Relaxed structures from a DFT study of Ga on Sn's site in SnO2 (P42/mnm)

They can include metastable forms and reference structures, such as a clean host or a free molecule. Learned potentials proposed many of the starting structures, and made any amorphous part.

A periodic cell (GaO80Sn39, charge +1, net moment 2 μB), relaxed in HSE06:
120
Lattice="9.5091 -4.7546 -6.3757 -4.7546 -9.5091 6.3757 -9.5091 4.7546 -6.3757" pbc="T T T"
O 0.906 -0.925 -11.152
O 1.438 -3.295 -9.563
Sn -0.015 -0.008 -9.56
O -3.286 1.476 -9.574
O -1.488 -1.459 -9.545
O -3.823 -5.686 -7.962
O 3.824 -3.829 -7.973
Sn 2.363 -2.378 -7.969
O -3.853 -0.921 -7.965
O 0.901 -0.931 -7.966
O -5.689 0.927 -7.968
O -0.951 -3.843 -7.95
Sn -2.416 -2.398 -7.948
O -3.29 -8.066 -6.376
O -1.449 -6.229 -6.376
O 3.308 -6.217 -6.376
Ga -4.564 -4.95 -6.376
Sn 0.006 -4.777 -6.376
Sn 4.747 -4.733 -6.376
O -3.41 -3.342 -6.376
O 1.448 -3.308 -6.376
O 6.226 -3.278 -6.376
O -1.492 -1.464 -6.376
O -6.225 -1.45 -6.376
Sn -4.756 0.018 -6.376
Sn -0.015 -0.006 -6.376
O -8.079 1.47 -6.376
O -3.301 1.465 -6.376
O -5.671 -8.578 -4.783
O -0.903 -8.589 -4.775
O 3.849 -8.601 -4.758
Sn -2.369 -7.15 -4.779
Sn -7.1 -7.11 -4.801
Sn 2.392 -7.138 -4.775
Sn 7.105 -7.104 -4.777
O -3.823 -5.686 -4.789
O 0.923 -5.683 -4.768
O 5.66 -5.659 -4.779
O -5.671 -3.839 -4.845
O -0.951 -3.843 -4.802
O 3.824 -3.829 -4.779
Sn -2.416 -2.398 -4.804
Sn 2.363 -2.378 -4.783
Sn -7.217 -2.286 -4.788
O -8.639 -0.87 -4.79
O -3.853 -0.921 -4.787
O 0.901 -0.931 -4.785
O -5.689 0.927 -4.784
Sn -7.144 2.384 -4.781
O -1.46 -10.966 -3.184
Sn 4.826 -9.581 -3.218
Sn 0.007 -9.523 -3.185
O -3.302 -8.061 -3.183
O 1.481 -8.062 -3.161
O 6.16 -8.046 -3.17
O -6.204 -6.175 -3.202
O -1.466 -6.21 -3.183
O 3.307 -6.219 -3.162
Sn -9.502 -4.768 -3.191
Sn -4.683 -4.826 -3.158
Sn -0.033 -4.732 -3.203
Sn 4.758 -4.731 -3.184
O -8.028 -3.308 -3.215
O -3.349 -3.291 -3.206
O 1.438 -3.295 -3.189
O -10.975 -1.455 -3.193
O -6.202 -1.465 -3.215
O -1.488 -1.459 -3.206
Sn -9.542 0.023 -3.173
Sn -4.751 0.024 -3.192
Sn -0.015 -0.008 -3.192
O -3.286 1.476 -3.178
Sn 2.409 -11.864 -1.575
O 0.944 -10.422 -1.588
O -5.679 -8.578 -1.594
O -0.899 -8.591 -1.593
Sn -2.364 -7.158 -1.588
Sn -7.131 -7.126 -1.596
Sn 2.292 -7.041 -1.588
O -8.578 -5.672 -1.596
O -3.812 -5.698 -1.561
O 0.871 -5.624 -1.586
O -10.412 -3.834 -1.602
O -5.66 -3.846 -1.619
O -0.97 -3.812 -1.612
Sn -11.878 -2.396 -1.597
Sn -7.117 -2.384 -1.601
Sn 2.365 -2.37 -1.595
Sn -2.404 -2.35 -1.599
O -8.586 -0.929 -1.608
O -3.849 -0.904 -1.596
O 0.906 -0.925 -1.599
O 3.838 -8.594 -1.532
O -1.46 -10.969 0
O 3.354 -10.876 0
Sn 0.003 -9.525 0
O -3.284 -8.084 0
O 1.462 -8.043 0
O -10.971 -6.205 0
O -6.21 -6.203 0
O -1.449 -6.217 0
Sn -9.503 -4.755 0
Sn -4.764 -4.742 0
Sn -0.069 -4.695 0
O -8.034 -3.306 0
O -3.315 -3.282 0
O -1.472 -1.443 0
Sn -0.001 -0.002 0
O 0.944 -10.422 1.588
O -5.679 -8.578 1.593
O -0.899 -8.591 1.593
Sn -2.364 -7.158 1.587
Sn -7.131 -7.126 1.596
O -8.578 -5.672 1.596
O -3.812 -5.698 1.56
O -0.97 -3.812 1.611
O -1.46 -10.966 3.184
O -3.301 -8.061 3.182
O -6.204 -6.175 3.202
O -5.67 -8.578 4.782

A periodic cell (GaO80Sn39, net moment 1 μB), relaxed in HSE06:
120
Lattice="9.5091 -4.7546 -6.3757 -4.7546 -9.5091 6.3757 -9.5091 4.7546 -6.3757" pbc="T T T"
O 0.939 -0.937 -11.152
O 1.465 -3.306 -9.567
O -1.46 -1.441 -9.556
Sn 0.01 -0.011 -9.568
O -3.277 1.464 -9.555
O -3.826 -5.672 -7.967
O -0.932 -3.816 -7.972
O 3.847 -3.84 -7.989
Sn 2.391 -2.392 -7.975
Sn -2.402 -2.343 -7.957
O 0.938 -0.919 -7.975
O -3.847 -0.897 -7.895
O -5.65 0.903 -7.897
O -3.286 -8.06 -6.375
O -1.451 -6.215 -6.375
O 3.3 -6.213 -6.375
Sn 4.754 -4.761 -6.375
Sn -4.752 -4.749 -6.375
Sn -0.016 -4.736 -6.375
O -3.287 -3.311 -6.375
O 1.461 -3.299 -6.375
O 6.212 -3.308 -6.375
O -6.243 -1.475 -6.375
O -1.428 -1.456 -6.375
Ga -4.895 -0.142 -6.375
Sn 0.026 -0.016 -6.375
O -3.341 1.404 -6.375
O -8.07 1.462 -6.375
Sn -9.482 4.735 -6.375
O -3.848 -0.898 -4.855
O -5.649 0.903 -4.854
O -5.662 -8.593 -4.785
O -0.913 -8.589 -4.773
O 3.821 -8.597 -4.782
Sn -7.126 -7.145 -4.794
Sn -2.376 -7.13 -4.78
Sn 2.373 -7.121 -4.777
Sn 7.131 -7.113 -4.779
O -3.826 -5.672 -4.783
O 0.912 -5.671 -4.784
O 5.675 -5.665 -4.761
O -5.676 -3.831 -4.783
O -0.932 -3.816 -4.778
O 3.847 -3.84 -4.762
Sn -7.142 -2.378 -4.785
Sn 2.391 -2.392 -4.776
Sn -2.402 -2.343 -4.793
O -8.607 -0.925 -4.777
O 0.938 -0.919 -4.775
Sn -7.099 2.344 -4.792
Sn -4.748 0.003 -3.25
O -1.439 -10.981 -3.194
Sn 0.003 -9.521 -3.185
Sn 4.772 -9.487 -3.18
O -3.304 -8.051 -3.185
O 1.456 -8.066 -3.191
O 6.208 -8.033 -3.185
O -6.186 -6.195 -3.22
O -1.461 -6.207 -3.187
O 3.295 -6.213 -3.181
Sn -9.506 -4.766 -3.189
Sn -4.738 -4.732 -3.194
Sn -0.009 -4.743 -3.19
O -8.053 -3.312 -3.184
O -3.301 -3.279 -3.189
O 1.465 -3.306 -3.183
O -10.97 -1.453 -3.187
O -6.214 -1.458 -3.194
O -1.46 -1.441 -3.195
Sn -9.518 0.012 -3.185
Sn 0.01 -0.011 -3.182
O -3.277 1.464 -3.195
Sn 4.761 -4.752 -3.125
Sn 2.383 -11.899 -1.581
O 0.926 -10.441 -1.594
O -5.691 -8.592 -1.577
O -0.927 -8.597 -1.596
O 3.833 -8.586 -1.591
Sn -7.077 -7.091 -1.645
Sn -2.374 -7.131 -1.594
Sn 2.367 -7.132 -1.59
O -8.582 -5.707 -1.574
O -3.842 -5.677 -1.592
O 0.903 -5.68 -1.598
O -10.422 -3.834 -1.602
O -5.688 -3.842 -1.593
O -0.934 -3.827 -1.594
Sn -11.885 -2.375 -1.594
Sn -7.136 -2.367 -1.597
Sn -2.378 -2.359 -1.596
Sn 2.41 -2.411 -1.583
O -8.597 -0.916 -1.591
O -3.834 -0.91 -1.614
O 0.939 -0.937 -1.598
O -1.451 -10.975 0
O 3.305 -10.969 0.001
Sn -0.002 -9.517 0
O -3.3 -8.051 0.001
O 1.441 -8.067 0.001
O -10.966 -6.192 0
O -6.218 -6.227 0.001
O -1.463 -6.208 0
Sn -9.516 -4.741 0
Sn -4.748 -4.74 0.001
Sn -0.005 -4.749 0.001
O -8.052 -3.3 0.001
O -3.305 -3.281 0.001
O -1.454 -1.447 0.001
O 0.926 -10.441 1.596
O -5.69 -8.592 1.578
O -0.927 -8.597 1.597
Sn -7.077 -7.091 1.646
Sn -2.374 -7.131 1.595
O -8.583 -5.707 1.575
O -3.842 -5.677 1.593
O -0.934 -3.827 1.595
O -1.439 -10.981 3.195
O -3.304 -8.051 3.186
O -6.186 -6.195 3.221
O -5.662 -8.593 4.786

A periodic cell (GaO80Sn39, charge -1), relaxed in HSE06:
120
Lattice="9.5091 -4.7546 -6.3757 -4.7546 -9.5091 6.3757 -9.5091 4.7546 -6.3757" pbc="T T T"
O 0.92 -0.918 -11.157
O 1.438 -3.316 -9.569
O -1.454 -1.441 -9.564
O -3.299 1.456 -9.562
O -3.806 -5.7 -7.97
O -0.904 -3.813 -7.97
O 3.823 -3.843 -7.97
Sn -2.368 -2.377 -7.97
Sn 2.351 -2.397 -7.97
O -3.832 -0.921 -7.97
O 0.918 -0.916 -7.97
O -5.679 0.92 -7.97
Sn -4.724 -9.472 -6.383
O -3.288 -8.038 -6.423
O -1.469 -6.227 -6.423
O 3.31 -6.221 -6.373
Sn -4.718 -4.783 -6.395
Sn -0.032 -4.793 -6.383
Sn 4.754 -4.755 -6.376
O -3.288 -3.29 -6.373
O 1.438 -3.316 -6.371
O 6.197 -3.289 -6.373
O -6.211 -1.458 -6.378
O -1.454 -1.441 -6.377
Sn -4.755 -0.001 -6.377
O -8.057 1.439 -6.377
O -3.299 1.456 -6.378
O -5.679 -8.574 -4.783
O -0.928 -8.592 -4.776
O 3.847 -8.593 -4.767
Sn -7.139 -7.119 -4.78
Sn -2.378 -7.133 -4.837
Sn 2.383 -7.146 -4.78
Sn 7.146 -7.124 -4.785
O -3.828 -5.673 -4.776
O 0.922 -5.691 -4.783
O 5.68 -5.673 -4.781
O -5.662 -3.838 -4.798
O -0.922 -3.839 -4.781
O 3.828 -3.838 -4.782
Sn -7.126 -2.391 -4.784
Sn -2.363 -2.37 -4.78
Sn 2.362 -2.387 -4.785
O -8.587 -0.937 -4.781
O -3.829 -0.918 -4.783
O 0.92 -0.918 -4.783
O -5.682 0.916 -4.783
Sn -7.147 2.368 -4.78
O -1.465 -10.979 -3.184
Sn -4.752 -9.493 -3.191
Sn -0.009 -9.519 -3.192
Sn 4.791 -9.537 -3.169
O 1.455 -8.065 -3.187
O -3.296 -8.046 -3.2
O 6.221 -8.045 -3.191
O -6.211 -6.201 -3.187
O -1.46 -6.219 -3.2
O 3.298 -6.212 -3.187
Sn -0.004 -4.772 -3.191
Sn 4.754 -4.755 -3.188
Sn -9.548 -4.728 -3.169
Sn -4.748 -4.746 -3.192
O -8.047 -3.305 -3.189
O -3.291 -3.286 -3.184
O 1.452 -3.315 -3.188
O -6.199 -1.467 -3.191
O -1.44 -1.44 -3.193
Sn -9.541 -0.039 -3.182
Sn -4.755 -0.001 -3.189
O -3.312 1.465 -3.191
O -10.978 -1.473 -3.141
Sn 2.378 -11.886 -1.594
O 0.915 -10.436 -1.594
O -5.676 -8.573 -1.594
O -0.925 -8.595 -1.594
O 3.845 -8.59 -1.594
Sn -7.139 -7.117 -1.594
Sn -2.378 -7.133 -1.594
Sn 2.383 -7.148 -1.594
O -8.601 -5.675 -1.594
O -3.831 -5.67 -1.594
O 0.92 -5.693 -1.594
O -10.46 -3.811 -1.594
O -5.671 -3.83 -1.594
O -0.92 -3.84 -1.594
Ga -11.887 -2.378 -1.594
Sn -7.134 -2.379 -1.594
Sn -2.352 -2.359 -1.594
Sn 2.366 -2.379 -1.594
O -8.563 -0.912 -1.594
O -3.824 -0.913 -1.594
O 0.903 -0.944 -1.594
O -1.465 -10.979 -0.005
O 3.291 -10.96 0
Sn -4.752 -9.493 0.002
Sn -0.009 -9.52 0.004
O 1.455 -8.065 -0.002
O -3.296 -8.046 0.012
O -10.977 -6.221 0.003
O -6.211 -6.2 -0.002
O -1.46 -6.219 0.012
Sn -0.005 -4.772 0.002
Sn -9.548 -4.728 -0.02
Sn -4.748 -4.746 0.004
O -8.047 -3.305 0
O -3.291 -3.286 -0.005
O -1.44 -1.44 0.005
O 0.906 -10.427 1.609
O -5.679 -8.574 1.595
O -0.928 -8.592 1.588
Sn -7.139 -7.119 1.591
Sn -2.378 -7.133 1.649
O -8.603 -5.672 1.578
O -3.828 -5.673 1.588
O -0.922 -3.839 1.592
O -1.468 -10.975 3.184
Sn -4.724 -9.472 3.194
O -3.288 -8.038 3.234
O -6.218 -6.206 3.187
O -5.703 -8.599 4.781

A periodic cell (GaO80Sn39, charge +1, net moment 2 μB), relaxed in DD-r2SCAN (24.3% exact exchange):
120
Lattice="9.4416 -4.7208 -6.343 -4.7208 -9.4416 6.343 -9.4416 4.7208 -6.343" pbc="T T T"
O 0.909 -0.925 -11.094
O 1.434 -3.278 -9.514
O -1.468 -1.452 -9.495
Sn -0.007 -0.014 -9.51
O -3.256 1.458 -9.525
O -3.786 -5.653 -7.922
O -0.939 -3.82 -7.908
O 3.802 -3.805 -7.932
Sn -2.392 -2.387 -7.906
Sn 2.354 -2.365 -7.928
O -3.817 -0.923 -7.924
O 0.904 -0.932 -7.925
O -5.643 0.917 -7.927
O -3.26 -8.016 -6.343
O -1.429 -6.189 -6.343
O 3.295 -6.175 -6.343
Ga -4.52 -4.923 -6.343
Sn 0.015 -4.749 -6.343
Sn 4.721 -4.703 -6.343
O -3.382 -3.327 -6.343
O 1.444 -3.292 -6.343
O 6.188 -3.261 -6.343
O -1.472 -1.457 -6.343
O -6.171 -1.443 -6.343
Sn -4.714 0.012 -6.343
Sn -0.008 -0.012 -6.343
O -3.271 1.447 -6.343
O -8.016 1.453 -6.343
Sn -9.434 4.713 -6.343
O -5.623 -8.521 -4.758
Sn -7.04 -7.064 -4.776
Sn -2.343 -7.106 -4.754
Sn 2.384 -7.092 -4.75
Sn 7.061 -7.058 -4.751
O -3.785 -5.653 -4.764
O 5.629 -5.625 -4.755
O -5.626 -3.814 -4.82
O -0.939 -3.82 -4.778
O 3.802 -3.805 -4.753
Sn -2.392 -2.387 -4.78
Sn 2.354 -2.365 -4.758
Sn -7.159 -2.274 -4.764
O -8.569 -0.869 -4.766
O -3.817 -0.923 -4.762
O 0.904 -0.932 -4.761
O -5.643 0.917 -4.759
Sn -7.085 2.362 -4.756
O -0.89 -8.531 -4.75
O 3.827 -8.543 -4.732
O 0.927 -5.65 -4.742
O -1.439 -10.891 -3.167
Sn 0.016 -9.46 -3.169
Sn 4.802 -9.52 -3.202
O -3.272 -8.012 -3.166
O 6.121 -7.995 -3.153
O -1.446 -6.169 -3.166
O -6.151 -6.134 -3.186
Sn -9.425 -4.74 -3.174
Sn -0.026 -4.702 -3.186
Sn 4.732 -4.702 -3.167
O -7.965 -3.291 -3.199
O -3.321 -3.274 -3.19
O 1.434 -3.278 -3.172
O -6.148 -1.457 -3.199
O -1.468 -1.452 -3.191
O -10.888 -1.448 -3.176
Sn -9.467 0.019 -3.156
Sn -4.71 0.019 -3.176
Sn -0.007 -0.014 -3.176
O -3.256 1.458 -3.16
O 1.477 -8.012 -3.144
O 3.294 -6.178 -3.144
Sn -4.64 -4.799 -3.14
Sn 2.402 -11.785 -1.566
O 0.949 -10.354 -1.579
O -5.632 -8.52 -1.585
O -0.886 -8.534 -1.585
Sn -7.072 -7.081 -1.588
Sn -2.339 -7.113 -1.579
Sn 2.283 -6.995 -1.579
O -3.775 -5.665 -1.551
O -8.507 -5.639 -1.588
O 0.873 -5.59 -1.577
O -10.332 -3.81 -1.593
O -5.614 -3.822 -1.611
O -0.958 -3.788 -1.604
Sn -11.785 -2.385 -1.589
Sn -7.058 -2.371 -1.593
Sn 2.357 -2.358 -1.586
Sn -2.38 -2.337 -1.591
O -8.515 -0.93 -1.6
O -3.813 -0.904 -1.588
O 0.909 -0.925 -1.591
O 3.816 -8.535 -1.523
O -1.439 -10.894 0
O 3.343 -10.8 0
Sn 0.012 -9.462 0
O -3.255 -8.035 0
O 1.458 -7.992 0
O -10.882 -6.164 0
O -6.157 -6.162 0
O -1.429 -6.177 0
Sn -9.427 -4.727 0
Sn -4.723 -4.713 0
Sn -0.062 -4.665 0
O -7.97 -3.289 0
O -3.286 -3.266 0
O -1.452 -1.436 0
O 0.949 -10.354 1.58
O -5.632 -8.52 1.585
O -0.886 -8.534 1.585
Sn -7.072 -7.081 1.588
Sn -2.339 -7.113 1.579
O -3.775 -5.665 1.551
O -8.507 -5.639 1.588
O -0.958 -3.788 1.604
O -1.439 -10.891 3.168
O -3.272 -8.012 3.166
O -6.151 -6.134 3.186
O -5.623 -8.521 4.758

A periodic cell (GaO80Sn39, net moment 1 μB), relaxed in DD-r2SCAN (24.3% exact exchange):
120
Lattice="9.4416 -4.7208 -6.343 -4.7208 -9.4416 6.343 -9.4416 4.7208 -6.343" pbc="T T T"
O 0.932 -0.931 -11.095
O 1.45 -3.283 -9.518
O -1.45 -1.428 -9.507
Sn 0.007 -0.01 -9.519
O -3.258 1.453 -9.506
O -3.8 -5.633 -7.927
O -0.931 -3.785 -7.932
O 3.816 -3.81 -7.948
Sn 2.372 -2.374 -7.934
Sn -2.387 -2.325 -7.916
O -3.822 -0.892 -7.853
O 0.932 -0.913 -7.935
O -5.614 0.899 -7.855
O -3.267 -8.004 -6.343
O -1.442 -6.168 -6.343
O 3.276 -6.167 -6.343
Sn -4.722 -4.714 -6.343
Sn -0.019 -4.701 -6.343
Sn 4.717 -4.726 -6.343
O -3.267 -3.29 -6.343
O 1.446 -3.277 -6.343
O 6.163 -3.286 -6.343
O -6.199 -1.461 -6.343
O -1.419 -1.443 -6.343
Ga -4.862 -0.139 -6.343
Sn 0.024 -0.015 -6.343
O -3.323 1.391 -6.343
O -8.019 1.451 -6.343
Sn -9.417 4.702 -6.343
O -5.626 -8.529 -4.761
O 3.789 -8.534 -4.757
Sn -7.079 -7.094 -4.77
Sn -2.362 -7.078 -4.756
Sn 2.354 -7.07 -4.753
Sn 7.078 -7.062 -4.754
O -3.8 -5.633 -4.759
O 0.905 -5.631 -4.76
O -5.641 -3.801 -4.759
O -0.931 -3.785 -4.754
Sn -7.093 -2.359 -4.761
Sn 2.372 -2.374 -4.751
Sn -2.387 -2.325 -4.769
O -8.547 -0.92 -4.752
O -3.822 -0.893 -4.832
O 0.932 -0.913 -4.75
O -5.614 0.9 -4.831
Sn -7.052 2.328 -4.768
O -0.911 -8.524 -4.748
O 5.634 -5.625 -4.736
O 3.816 -3.81 -4.737
O -1.429 -10.9 -3.178
Sn 0.001 -9.452 -3.17
Sn 4.735 -9.418 -3.164
O -3.286 -7.994 -3.169
O 1.442 -8.01 -3.175
O 6.16 -7.977 -3.169
O -1.452 -6.16 -3.171
O 3.272 -6.166 -3.165
O -6.142 -6.148 -3.206
Sn -9.441 -4.731 -3.173
Sn -4.706 -4.697 -3.179
Sn -0.012 -4.708 -3.174
O -8 -3.289 -3.168
O -3.282 -3.256 -3.173
O 1.45 -3.283 -3.167
O -10.894 -1.439 -3.171
O -6.17 -1.445 -3.178
O -1.45 -1.428 -3.179
Sn -9.453 0.013 -3.169
Sn -4.717 0.004 -3.235
Sn 0.007 -0.01 -3.166
O -3.258 1.453 -3.179
Sn 4.725 -4.717 -3.107
Sn 2.363 -11.814 -1.572
O 0.919 -10.368 -1.586
O -5.656 -8.529 -1.568
O -0.925 -8.533 -1.588
O 3.801 -8.522 -1.583
Sn -2.36 -7.079 -1.586
Sn 2.349 -7.08 -1.581
Sn -7.027 -7.037 -1.639
O -8.523 -5.668 -1.565
O -3.817 -5.639 -1.584
O 0.895 -5.64 -1.59
O -10.353 -3.803 -1.594
O -5.653 -3.813 -1.585
O -0.932 -3.797 -1.586
Sn -11.804 -2.357 -1.586
Sn 2.389 -2.393 -1.575
Sn -7.088 -2.349 -1.589
Sn -2.364 -2.341 -1.588
O -8.537 -0.911 -1.583
O -3.808 -0.904 -1.606
O 0.932 -0.931 -1.59
O -1.441 -10.894 0
O 3.28 -10.888 0
Sn -0.004 -9.448 0
O -3.281 -7.995 0
O 1.427 -8.01 0
O -6.175 -6.181 0
O -1.453 -6.16 0
O -10.889 -6.144 0
Sn -9.452 -4.705 0
Sn -4.718 -4.706 0
Sn -0.008 -4.715 0
O -7.999 -3.278 0
O -3.287 -3.259 0
O -1.445 -1.434 0
O 0.919 -10.368 1.587
O -5.655 -8.529 1.569
O -0.925 -8.533 1.589
Sn -2.36 -7.079 1.587
Sn -7.027 -7.038 1.64
O -8.523 -5.668 1.565
O -3.817 -5.639 1.585
O -0.932 -3.797 1.586
O -1.429 -10.9 3.178
O -3.286 -7.994 3.169
O -6.142 -6.148 3.206
O -5.626 -8.529 4.761

A periodic cell (GaO80Sn39, charge -1), relaxed in DD-r2SCAN (24.3% exact exchange):
120
Lattice="9.4416 -4.7208 -6.343 -4.7208 -9.4416 6.343 -9.4416 4.7208 -6.343" pbc="T T T"
O 0.916 -0.912 -11.099
O 1.427 -3.293 -9.52
O -1.441 -1.428 -9.514
O -3.277 1.445 -9.512
O -3.773 -5.664 -7.928
O -0.898 -3.782 -7.929
O 3.794 -3.813 -7.929
Sn -2.351 -2.359 -7.929
Sn 2.335 -2.379 -7.929
O -3.802 -0.916 -7.928
O 0.914 -0.911 -7.928
O -5.64 0.916 -7.929
O -3.265 -7.982 -6.39
O -1.455 -6.181 -6.39
Sn -4.682 -4.75 -6.362
Sn -4.691 -9.405 -6.35
O 3.29 -6.175 -6.34
Sn -0.03 -4.757 -6.35
Sn 4.721 -4.721 -6.342
O -3.266 -3.269 -6.34
O 1.427 -3.293 -6.338
O 6.152 -3.267 -6.34
O -6.164 -1.445 -6.345
O -1.441 -1.428 -6.343
Sn -4.721 0 -6.343
O -8 1.428 -6.343
O -3.277 1.445 -6.345
O -5.64 -8.511 -4.759
O -0.923 -8.528 -4.75
Sn -7.088 -7.068 -4.755
Sn -2.36 -7.081 -4.813
Sn 2.367 -7.095 -4.755
Sn 7.096 -7.073 -4.759
O 0.919 -5.652 -4.758
O -3.798 -5.635 -4.75
O 5.642 -5.633 -4.756
O -5.623 -3.809 -4.773
O -0.916 -3.809 -4.756
O 3.799 -3.808 -4.756
Sn -7.074 -2.374 -4.759
Sn -2.346 -2.352 -4.755
Sn 2.346 -2.369 -4.759
O -8.522 -0.931 -4.755
O -3.799 -0.913 -4.758
O 0.916 -0.912 -4.758
O -5.642 0.912 -4.758
Sn -7.096 2.352 -4.755
O 3.819 -8.53 -4.741
O -1.452 -10.899 -3.166
Sn -0.008 -9.451 -3.175
Sn 4.76 -9.471 -3.152
Sn -4.718 -9.425 -3.174
O -3.274 -7.99 -3.184
O 1.444 -8.009 -3.17
O 6.176 -7.99 -3.174
O -6.165 -6.154 -3.17
O -1.447 -6.173 -3.184
O 3.277 -6.166 -3.169
Sn -9.481 -4.692 -3.152
Sn -4.713 -4.712 -3.175
Sn -0.003 -4.738 -3.174
Sn 4.721 -4.721 -3.171
O -7.991 -3.283 -3.172
O -3.269 -3.264 -3.166
O 1.441 -3.293 -3.171
O -6.152 -1.454 -3.174
O -1.427 -1.428 -3.177
Sn -9.471 -0.037 -3.164
Sn -4.721 0 -3.172
O -3.29 1.454 -3.174
O -10.897 -1.46 -3.124
Sn 2.361 -11.801 -1.586
O 0.911 -10.363 -1.585
O -5.637 -8.509 -1.586
O -0.92 -8.532 -1.586
O 3.818 -8.528 -1.586
Sn -7.088 -7.065 -1.586
Sn -2.36 -7.081 -1.586
Sn 2.367 -7.097 -1.586
O 0.917 -5.654 -1.585
O -8.539 -5.634 -1.585
O -3.801 -5.631 -1.585
O -10.389 -3.778 -1.586
O -5.632 -3.8 -1.586
O -0.914 -3.81 -1.586
Ga -11.802 -2.361 -1.586
Sn -7.082 -2.362 -1.585
Sn 2.351 -2.362 -1.586
Sn -2.335 -2.342 -1.586
O -8.498 -0.906 -1.585
O -3.794 -0.908 -1.585
O 0.898 -0.939 -1.585
O -1.452 -10.899 -0.005
O 3.27 -10.88 0.001
Sn -0.008 -9.451 0.004
Sn -4.718 -9.425 0.003
O -3.274 -7.99 0.013
O 1.444 -8.009 -0.001
O -10.896 -6.173 0.003
O -6.165 -6.154 -0.001
O -1.447 -6.173 0.013
Sn -9.481 -4.692 -0.019
Sn -4.713 -4.712 0.004
Sn -0.003 -4.738 0.003
O -7.991 -3.283 0.001
O -3.269 -3.264 -0.005
O -1.427 -1.428 0.005
O 0.902 -10.354 1.602
O -5.64 -8.511 1.587
O -0.922 -8.528 1.579
Sn -7.088 -7.068 1.584
Sn -2.36 -7.081 1.641
O -8.54 -5.633 1.57
O -3.798 -5.635 1.579
O -0.916 -3.809 1.585
O -1.455 -10.894 3.169
Sn -4.691 -9.405 3.179
O -3.265 -7.982 3.219
O -6.171 -6.159 3.171
O -5.665 -8.536 4.757

A periodic cell (GaO80Sn39, charge -1), relaxed in r2SCAN:
120
Lattice="9.5192 -4.7596 -6.4013 -4.7596 -9.5192 6.4013 -9.5192 4.7596 -6.4013" pbc="T T T"
O 0.923 -0.918 -11.201
O 1.439 -3.32 -9.607
O -1.454 -1.44 -9.601
O -3.303 1.457 -9.6
O -3.803 -5.711 -8.001
O -0.904 -3.813 -8.002
O 3.826 -3.846 -8.002
Sn -2.369 -2.379 -8.001
Sn 2.353 -2.399 -8.001
O -3.834 -0.923 -8.001
O 0.921 -0.917 -8.001
O -5.685 0.923 -8.002
O -3.29 -8.045 -6.453
O -1.47 -6.234 -6.453
Sn -4.729 -9.481 -6.408
O 3.316 -6.227 -6.398
Sn -4.72 -4.789 -6.421
Sn -0.031 -4.798 -6.408
Sn 4.76 -4.76 -6.401
O -3.292 -3.295 -6.398
O 1.439 -3.32 -6.395
O 6.203 -3.292 -6.398
O -6.216 -1.458 -6.403
O -1.454 -1.44 -6.402
Sn -4.76 0 -6.402
O -8.066 1.44 -6.401
O -3.303 1.457 -6.403
Sn -2.38 -7.14 -4.858
O -5.685 -8.581 -4.803
O -0.93 -8.599 -4.795
O 3.851 -8.601 -4.784
Sn 2.387 -7.154 -4.799
Sn -7.146 -7.125 -4.799
Sn 7.154 -7.131 -4.803
O -3.83 -5.68 -4.795
O 0.925 -5.698 -4.802
O 5.688 -5.679 -4.8
O -5.668 -3.841 -4.818
O -0.923 -3.842 -4.8
O 3.831 -3.841 -4.8
Sn -7.133 -2.394 -4.803
Sn -2.365 -2.371 -4.798
Sn 2.365 -2.388 -4.803
O -8.594 -0.939 -4.799
O -3.831 -0.919 -4.802
O 0.923 -0.918 -4.802
O -5.688 0.919 -4.802
Sn -7.154 2.371 -4.798
O -1.465 -10.989 -3.196
Sn -4.756 -9.502 -3.203
Sn -0.008 -9.529 -3.205
Sn 4.799 -9.549 -3.18
O -3.3 -8.055 -3.213
O 1.456 -8.074 -3.199
O 6.227 -8.054 -3.203
O -6.216 -6.205 -3.199
O -1.46 -6.224 -3.214
O 3.303 -6.217 -3.199
Sn -0.003 -4.777 -3.203
Sn 4.76 -4.76 -3.2
Sn -9.559 -4.73 -3.18
Sn -4.752 -4.75 -3.205
O -8.056 -3.309 -3.201
O -3.294 -3.29 -3.196
O 1.454 -3.32 -3.2
O -6.203 -1.468 -3.204
O -1.439 -1.44 -3.206
Sn -9.55 -0.038 -3.194
Sn -4.76 0 -3.201
O -3.316 1.467 -3.204
O -10.989 -1.475 -3.149
Sn 2.381 -11.898 -1.6
O 0.918 -10.447 -1.6
O -5.682 -8.579 -1.6
O -0.926 -8.603 -1.6
O 3.851 -8.599 -1.6
Sn 2.387 -7.156 -1.6
Sn -7.146 -7.123 -1.6
Sn -2.38 -7.14 -1.6
O -8.61 -5.68 -1.6
O -3.833 -5.676 -1.6
O 0.923 -5.7 -1.6
O -10.476 -3.808 -1.6
O -5.678 -3.832 -1.6
O -0.921 -3.843 -1.6
Ga -11.899 -2.38 -1.6
Sn -7.14 -2.381 -1.6
Sn -2.353 -2.361 -1.6
Sn 2.369 -2.381 -1.6
O -8.568 -0.912 -1.6
O -3.826 -0.914 -1.6
O 0.904 -0.947 -1.6
O -1.465 -10.989 -0.005
O 3.296 -10.97 0.001
Sn -4.756 -9.502 0.003
Sn -0.008 -9.529 0.005
O -3.299 -8.055 0.013
O 1.456 -8.074 -0.001
O -10.987 -6.225 0.003
O -6.216 -6.205 -0.001
O -1.46 -6.224 0.013
Sn -0.003 -4.777 0.003
Sn -9.559 -4.73 -0.02
Sn -4.752 -4.75 0.005
O -8.056 -3.309 0.001
O -3.294 -3.29 -0.005
O -1.439 -1.44 0.006
O 0.908 -10.438 1.617
O -5.685 -8.581 1.602
O -0.93 -8.599 1.594
Sn -7.146 -7.125 1.598
O -8.611 -5.678 1.584
O -3.83 -5.68 1.595
O -0.923 -3.842 1.6
Sn -2.38 -7.14 1.657
O -1.468 -10.985 3.198
Sn -4.729 -9.481 3.208
O -6.223 -6.21 3.2
O -3.29 -8.045 3.253
O -5.711 -8.608 4.801
